Relaxed point defects in KBaCuSnSe4 (I222)

Each is one defect in a periodic cell, named by the atoms that it adds and removes. Nearby atoms may have rearranged, and its site needn't be the most stable one. Unless it was free, the lattice is the bulk crystal's, which may come from another functional.

One Cu vacancy (Ba8Cu7K8Se32Sn8, net moment 1 μB), relaxed in r2SCAN:
63
Lattice="-7.8198 7.9709 6.9122 -15.6395 0 13.8245 15.6395 -15.9417 0" pbc="T T T"
Se 9.129 -10.616 1.703
Se 1.278 -2.62 1.704
Ba 7.815 -7.997 3.428
K 3.857 -4.024 3.428
K 11.677 -11.917 3.484
Sn 0 -3.985 3.46
Ba 0.004 -0.026 3.484
Se 5.211 -6.611 5.136
Se 9.097 -13.321 5.208
Se 6.542 -10.591 5.208
Se 1.31 -5.325 5.209
Se -1.31 -2.646 5.209
Se -2.636 1.348 5.166
Sn 3.918 -7.963 6.897
Cu 0 -3.985 6.912
Sn -3.918 -0.007 6.897
Cu -7.82 3.985 6.912
Se 1.293 -10.595 8.615
Se 5.233 -9.308 8.628
Se 2.629 -6.591 8.626
Se -1.31 -5.325 8.615
Se -2.629 -1.38 8.626
Se -5.233 1.337 8.628
Se -9.097 2.62 8.616
Se -6.367 -2.517 8.928
Cu 3.91 -7.965 10.342
Ba 0.004 -7.945 10.341
Cu -3.91 -0.006 10.342
K -11.677 4.024 10.34
Sn 0 -11.956 10.375
Cu -3.91 -7.977 10.395
K -3.857 -4.024 10.396
Sn 0 -3.985 10.365
Cu -11.73 0.006 10.395
Ba -7.824 0.026 10.396
Se 1.452 -13.425 11.809
Se -1.452 -10.488 11.809
Se -13.031 6.611 12.049
Se -2.586 -6.634 12.109
Se -6.527 -5.347 12.122
Se -9.112 -2.624 12.122
Se -5.183 -1.348 12.078
Se -10.449 1.38 12.11
Ba -3.729 -11.956 13.824
K -7.82 -7.951 13.824
Sn -3.902 -7.978 13.84
Ba -11.708 -3.985 13.824
Cu -7.82 -3.985 13.824
Ba -3.932 -3.985 13.824
Sn -11.737 0.007 13.84
K -7.82 -0.02 13.824
K -15.64 0.273 13.824
Ba -11.91 3.985 13.824
K -15.64 7.698 13.824
Se -9.112 -5.347 15.527
Se -2.608 -9.331 15.6
Se -5.183 -6.623 15.571
Se -10.456 -1.348 15.571
Se -13.031 1.36 15.6
Se -17.092 2.517 15.84
Sn -15.64 3.985 17.274
Se -13.011 -1.38 19.023
Se -20.873 6.634 19.021
